Relaxed crystal structures

RbBa2GaSe4 (Pnma), relaxed in r2SCAN:
{"group": "Pnma", "cell": {"a": 9.534, "b": 11.104, "c": 9.677}, "sites": [["Rb", "4c", 0.1283, 0.25, 0.9083], ["Ba", "8d", 0.9578, 0.047, 0.289], ["Ga", "4c", 0.2141, 0.25, 0.488], ["Se", "4c", 0.9792, 0.25, 0.5773], ["Se", "4c", 0.2012, 0.25, 0.2369], ["Se", "8d", 0.3207, 0.0608, 0.5401]]}

NaBa2GaSe4 (Pnma), relaxed in r2SCAN:
{"group": "Pnma", "cell": {"a": 9.237, "b": 11.238, "c": 9.338}, "sites": [["Na", "4c", 0.0651, 0.25, 0.9313], ["Ba", "8d", 0.9539, 0.0434, 0.2915], ["Ga", "4c", 0.2024, 0.25, 0.4865], ["Se", "4c", 0.9719, 0.25, 0.6036], ["Se", "4c", 0.1892, 0.25, 0.2222], ["Se", "8d", 0.324, 0.066, 0.5319]]}

NaGaSe2 (C2/c), no spin, relaxed in r2SCAN:
{"group": "C2/c", "cell": {"a": 10.768, "b": 10.767, "c": 14.144, "beta": 101.11}, "sites": [["Na", "8f", 0.465, 0.1887, 0.1202], ["Na", "8f", 0.2199, 0.0615, 0.6294], ["Ga", "8f", 0.4014, 0.1889, 0.8489], ["Ga", "8f", 0.1485, 0.0641, 0.3493], ["Se", "4e", 0, 0.9283, 0.25], ["Se", "4e", 0, 0.4475, 0.25], ["Se", "8f", 0.1999, 0.4365, 0.0472], ["Se", "8f", 0.2597, 0.1879, 0.2507], ["Se", "8f", 0.4481, 0.3124, 0.5442]]}

K4Ga3AlO8 (Pca21), relaxed in r2SCAN:
{"group": "Pbc2_1", "cell": {"a": 5.478, "b": 10.975, "c": 15.833}, "sites": [["K", "4a", 0.4997, 0.0157, 0.062], ["K", "4a", 0.9382, 0.7335, 0.8104], ["K", "4a", 0.9906, 0.9841, 0.9338], ["K", "4a", 0.5628, 0.2675, 0.1814], ["Al", "4a", 0.002, 0.008, 0.1854], ["Ga", "4a", 0.4564, 0.735, 0.9331], ["Ga", "4a", 0.4974, 0.9902, 0.8072], ["Ga", "4a", 0.0441, 0.2635, 0.0618], ["O", "4a", 0.3574, 0.2913, 0.022], ["O", "4a", 0.1414, 0.711, 0.9715], ["O", "4a", 0.9246, 0.4116, 0.0997], ["O", "4a", 0.5798, 0.5844, 0.9004], ["O", "4a", 0.3021, 0.4774, 0.215], ["O", "4a", 0.1848, 0.5209, 0.775], ["O", "4a", 0.049, 0.1598, 0.153], ["O", "4a", 0.4504, 0.8288, 0.8367]]}

KBa2GaO4 (Pnma), relaxed in r2SCAN:
{"group": "Pnma", "cell": {"a": 7.936, "b": 8.953, "c": 7.981}, "sites": [["K", "4c", 0.1891, 0.25, 0.9452], ["Ba", "8d", 0.9648, 0.0343, 0.2668], ["Ga", "4c", 0.2231, 0.25, 0.4981], ["O", "4c", 1.0081, 0.25, 0.5897], ["O", "4c", 0.2051, 0.25, 0.2625], ["O", "8d", 0.3196, 0.0657, 0.5437]]}

K3NaGa4O8 (Pca21), relaxed in r2SCAN:
{"group": "Pbc2_1", "cell": {"a": 5.48, "b": 10.955, "c": 15.449}, "sites": [["Na", "4a", 0.5184, 0.9976, 0.056], ["K", "4a", 0.9529, 0.7342, 0.817], ["K", "4a", 0.9892, 0.9901, 0.9373], ["K", "4a", 0.5492, 0.2612, 0.1784], ["Ga", "4a", 0.0205, 0.0157, 0.1836], ["Ga", "4a", 0.4767, 0.7358, 0.9363], ["Ga", "4a", 0.4809, 0.9885, 0.8064], ["Ga", "4a", 0.0182, 0.2694, 0.0644], ["O", "4a", 0.2957, 0.3158, 0.0043], ["O", "4a", 0.2145, 0.685, 0.0019], ["O", "4a", 0.8685, 0.4162, 0.0951], ["O", "4a", 0.6064, 0.5898, 0.8976], ["O", "4a", 0.3101, 0.4864, 0.2029], ["O", "4a", 0.1936, 0.5187, 0.7837], ["O", "4a", 0.0916, 0.1773, 0.1598], ["O", "4a", 0.4004, 0.8315, 0.8418]]}

K3NaGa4O8 (P21/c), relaxed in r2SCAN:
{"group": "P2_1/c", "cell": {"a": 15.393, "b": 5.464, "c": 10.943, "beta": 89.68}, "sites": [["Na", "4e", 0.0518, 0.7671, -0.0044], ["K", "4e", 0.1765, 0.7993, 0.2604], ["K", "4e", 0.5627, 0.7557, 0.4805], ["K", "4e", 0.6847, 0.7964, 0.2318], ["Ga", "4e", 0.1787, 0.2681, 0.0181], ["Ga", "4e", 0.0605, 0.2622, 0.2719], ["Ga", "4e", 0.6986, 0.2656, 0.4912], ["Ga", "4e", 0.5675, 0.283, 0.2378], ["O", "4e", 0.996, 0.5291, 0.3221], ["O", "4e", 0.0878, 0.1198, 0.4215], ["O", "4e", 0.1977, 0.5629, 0.4865], ["O", "4e", 0.157, 0.3408, 0.1808], ["O", "4e", 0.5124, 0.5708, 0.1945], ["O", "4e", 0.6079, 0.1451, 0.0937], ["O", "4e", 0.7201, 0.5623, 0.0188], ["O", "4e", 0.662, 0.3439, 0.3351]]}

K3NaGa4O8 (P21), relaxed in r2SCAN:
{"group": "P2_1", "cell": {"a": 15.643, "b": 5.462, "c": 5.541, "beta": 90.37}, "sites": [["Na", "2a", 0.0566, 0.49, 0.4455], ["K", "2a", 0.5618, 0.4747, 0.4879], ["K", "2a", 0.1831, 0.4914, 0.9682], ["K", "2a", 0.6886, 0.4865, 0.9747], ["Ga", "2a", 0.0589, 0.0066, 0.058], ["Ga", "2a", 0.566, -0.0023, 0.0383], ["Ga", "2a", 0.1769, 0.0054, 0.5494], ["Ga", "2a", 0.6977, 0.0033, 0.5368], ["O", "2a", 0.0313, 0.3351, 0.0689], ["O", "2a", 0.5317, 0.322, 0.0277], ["O", "2a", 0.1994, 0.3364, 0.494], ["O", "2a", 0.723, 0.3338, 0.5037], ["O", "2a", 0.0805, 0.9088, 0.3756], ["O", "2a", 0.6035, 0.9242, 0.3483], ["O", "2a", 0.156, 0.9705, 0.8764], ["O", "2a", 0.6603, 0.9513, 0.8487]]}
